Relaxed structures: Pnma Sb2Se3(100) on P-3m1 BaMg2Sb2(0001)

2 cells of Sb2Se3(100) on 5 of BaMg2Sb2(0001), with [010] along [1-100]; the film is strained by +3.6% and +2.6% in the plane and −2.4% along its normal. The learned potential PET-MAD placed the film on the substrate, for up to three pairs of terminations. DFT then relaxed up to 6 Å on each side of the interface, with the rest of the substrate held and the rest of the film rigid, and the same atoms of each slab alone.

The interface (15 Ba, 30 Mg, 62 Sb and 48 Se atoms), relaxed in r2SCAN+rVV10:
155
Lattice="0 8.2721 0 -11.9397 -4.136 0 0 0 60.48" pbc="T T F"
Mg -9.556 -2.755 6.912
Mg -7.168 1.381 6.912
Mg -2.392 1.381 6.912
Mg -4.78 5.517 6.912
Mg -0.004 5.517 6.912
Sb -7.166 -1.378 7.445
Sb -9.554 2.758 7.445
Sb -4.778 2.758 7.445
Sb -0.002 2.758 7.445
Sb -2.39 6.894 7.445
Ba -11.938 -4.133 9.75
Ba -9.55 0.003 9.75
Ba -4.774 0.003 9.75
Ba -7.162 4.139 9.75
Ba -2.387 4.139 9.75
Sb -9.552 -2.757 11.932
Sb -7.164 1.379 11.932
Sb -2.388 1.379 11.932
Sb -4.776 5.515 11.932
Sb 0 5.515 11.932
Mg -7.164 -1.379 12.81
Mg -9.552 2.757 12.81
Mg -4.776 2.757 12.81
Mg 0 2.757 12.81
Mg -2.388 6.893 12.81
Mg -9.552 -2.757 14.828
Mg -7.164 1.379 14.828
Mg -2.388 1.379 14.828
Mg -4.776 5.515 14.828
Mg 0 5.515 14.828
Sb -7.164 -1.379 15.706
Sb -9.552 2.757 15.706
Sb -4.776 2.757 15.706
Sb 0 2.757 15.706
Sb -2.388 6.893 15.706
Ba -9.552 0 17.893
Ba -4.776 0 17.893
Ba 0 0 17.893
Ba -7.164 4.136 17.893
Ba -2.388 4.136 17.893
Sb -9.552 -2.757 20.081
Sb -7.164 1.379 20.081
Sb -2.388 1.379 20.081
Sb -4.776 5.515 20.081
Sb 0 5.515 20.081
Mg -7.164 -1.379 20.959
Mg -9.552 2.757 20.959
Mg -4.776 2.757 20.959
Mg 0 2.757 20.959
Mg -2.388 6.893 20.959
Mg -9.552 -2.757 22.977
Mg -7.164 1.379 22.977
Mg -2.388 1.379 22.977
Mg -4.776 5.515 22.977
Mg 0 5.515 22.977
Sb -7.164 -1.379 23.855
Sb -9.552 2.757 23.855
Sb -4.776 2.757 23.855
Sb 0 2.757 23.855
Sb -2.388 6.893 23.855
Ba -4.796 0.037 26.006
Ba -11.9 4.11 26.045
Ba -2.349 4.173 26.011
Ba -9.57 -0.035 26.104
Ba -7.197 4.119 26.072
Sb -2.349 1.377 27.959
Sb -4.822 5.573 28.159
Sb -11.935 1.324 28.359
Sb -9.585 -2.776 28.474
Sb -7.108 1.405 28.603
Mg -4.584 2.813 28.853
Mg -2.382 6.963 28.911
Mg -7.206 -1.398 28.992
Mg -9.581 2.738 29.036
Mg -0.124 2.644 29.143
Se -3.54 -0.577 31.181
Se -3.676 3.49 31.25
Sb -5.174 5.622 31.559
Sb -5.639 1.507 31.904
Se -0.497 1.578 31.894
Se -0.653 5.601 31.909
Se -7.422 3.466 32.841
Se -7.479 -0.541 32.85
Sb -1.7 7.67 33.262
Sb -1.457 3.552 33.395
Sb -9.701 -2.661 33.834
Sb -9.491 1.52 33.787
Se -4.464 5.635 34.187
Se -4.507 1.429 34.296
Se -11.118 3.583 34.848
Se -11.069 -0.599 34.932
Sb -6.194 -0.741 35.148
Sb -6.308 3.424 35.247
Se -8.165 -2.71 35.937
Se -8.182 1.503 36.007
Se -2.183 -0.456 36.911
Se -2.183 3.68 36.911
Sb -0.386 1.647 37.661
Sb -0.386 5.784 37.661
Se -5.164 1.616 37.9
Se -5.164 5.752 37.9
Se -10.41 -0.461 38.684
Se -10.41 3.675 38.684
Sb -3.817 -0.454 39.002
Sb -3.817 3.682 39.002
Sb -7.98 -2.511 39.722
Sb -7.98 1.625 39.722
Se -1.417 1.629 40.035
Se -1.417 5.765 40.035
Se -6.649 -0.447 40.834
Se -6.649 3.689 40.834
Sb -11.428 -0.473 41.064
Sb -11.428 3.663 41.064
Se -9.632 -2.508 41.807
Se -9.632 1.628 41.807
Se -3.658 -0.435 42.762
Se -3.658 3.701 42.762
Sb -5.452 1.601 43.52
Sb -5.452 5.737 43.52
Se -0.674 1.622 43.748
Se -0.674 5.758 43.748
Se -7.379 -0.442 44.541
Se -7.379 3.694 44.541
Sb -2.016 -0.438 44.849
Sb -2.016 3.698 44.849
Sb -9.792 -2.52 45.576
Sb -9.792 1.616 45.576
Se -4.427 1.607 45.897
Se -4.427 5.742 45.897
Se -11.13 -0.453 46.683
Se -11.13 3.683 46.683
Sb -6.353 -0.435 46.916
Sb -6.353 3.701 46.916
Se -8.149 -2.525 47.665
Se -8.149 1.611 47.665
Se -2.183 -0.456 48.617
Se -2.183 3.68 48.617
Sb -0.381 1.615 49.401
Sb -0.381 5.751 49.401
Se -5.155 1.607 49.664
Se -5.155 5.743 49.664
Se -10.419 -0.461 50.371
Se -10.419 3.675 50.371
Sb -3.751 -0.457 50.737
Sb -3.751 3.678 50.737
Sb -7.767 -2.529 51.561
Sb -7.767 1.607 51.561
Se -1.464 1.607 51.74
Se -1.464 5.743 51.74
Sb -11.325 -0.455 52.763
Se -6.569 -0.465 52.77
Sb -11.325 3.681 52.763
Se -6.569 3.671 52.77
Se -9.618 -2.528 53.553
Se -9.618 1.608 53.553

The strained slab of Pnma Sb2Se3(100) alone (32 Sb and 48 Se atoms), relaxed in r2SCAN+rVV10:
80
Lattice="0 8.2721 0 -11.9397 -4.136 0 0 0 35.84" pbc="T T F"
Se -3.692 -0.417 6.696
Se -3.693 3.718 6.696
Se -0.681 1.648 7.478
Sb -5.401 1.653 7.472
Sb -5.408 5.79 7.472
Se -0.683 5.784 7.478
Se -7.451 -0.424 8.49
Se -7.449 3.715 8.491
Sb -1.863 -0.42 8.702
Sb -1.865 3.715 8.702
Sb -9.764 -2.48 9.475
Sb -9.768 1.655 9.475
Se -4.506 1.651 9.87
Se -4.508 5.785 9.868
Se -11.183 -0.417 10.521
Se -11.181 3.719 10.522
Sb -6.404 -0.437 10.845
Sb -6.398 3.698 10.844
Se -8.234 -2.489 11.607
Se -8.235 1.647 11.606
Se -2.209 -0.387 12.523
Se -2.209 3.749 12.523
Sb -0.411 1.716 13.274
Sb -0.411 5.852 13.274
Se -5.19 1.685 13.512
Se -5.19 5.821 13.512
Se -10.436 -0.393 14.296
Se -10.436 3.744 14.296
Sb -3.843 -0.385 14.614
Sb -3.843 3.751 14.614
Sb -8.006 -2.443 15.334
Sb -8.006 1.694 15.334
Se -1.443 1.697 15.647
Se -1.443 5.833 15.647
Se -6.675 -0.378 16.446
Se -6.675 3.758 16.446
Sb -11.454 -0.404 16.676
Sb -11.454 3.732 16.676
Se -9.658 -2.44 17.419
Se -9.658 1.696 17.419
Se -3.684 -0.366 18.374
Se -3.684 3.77 18.374
Sb -5.477 1.669 19.132
Sb -5.477 5.806 19.132
Se -0.699 1.691 19.36
Se -0.699 5.827 19.36
Se -7.405 -0.373 20.153
Se -7.405 3.763 20.153
Sb -2.041 -0.369 20.461
Sb -2.041 3.767 20.461
Sb -9.818 -2.451 21.189
Sb -9.818 1.685 21.189
Se -4.453 1.675 21.509
Se -4.453 5.811 21.509
Se -11.155 -0.384 22.295
Se -11.155 3.752 22.295
Sb -6.378 -0.366 22.528
Sb -6.378 3.77 22.528
Se -8.175 -2.456 23.277
Se -8.175 1.68 23.277
Se -2.209 -0.387 24.229
Se -2.209 3.749 24.229
Sb -0.406 1.684 25.013
Sb -0.406 5.82 25.013
Se -5.181 1.675 25.277
Se -5.181 5.811 25.277
Se -10.445 -0.392 25.983
Se -10.445 3.744 25.983
Sb -3.776 -0.389 26.349
Sb -3.776 3.747 26.349
Sb -7.793 -2.46 27.173
Sb -7.793 1.676 27.173
Se -1.49 1.675 27.352
Se -1.49 5.811 27.352
Sb -11.351 -0.386 28.375
Se -6.595 -0.397 28.382
Se -6.595 3.739 28.382
Sb -11.351 3.75 28.375
Se -9.643 -2.459 29.165
Se -9.643 1.677 29.165
